Relaxed structures: CuHgF5

In CuHgF5, every Hg atom was replaced by Zn or Cd. Each began in the structure of CuHgF5, and the atoms and the lattice relaxed within its symmetry.

CuZnF5 (C2/m), held on the lattice of CuHgF5, spin-polarized, relaxed in PBEsol (GPAW):
{"group": "C2/m", "cell": {"a": 9.955, "b": 3.84, "c": 6.411, "beta": 128.65}, "sites": [["Cu", "2a", 0, 0, 0], ["F", "2b", 0, 0.5, 0], ["F", "4i", 0.001, 0, 0.3001], ["F", "4i", 0.2431, 0.5, 0.7473], ["Zn", "2d", 0, 0.5, 0.5]]}
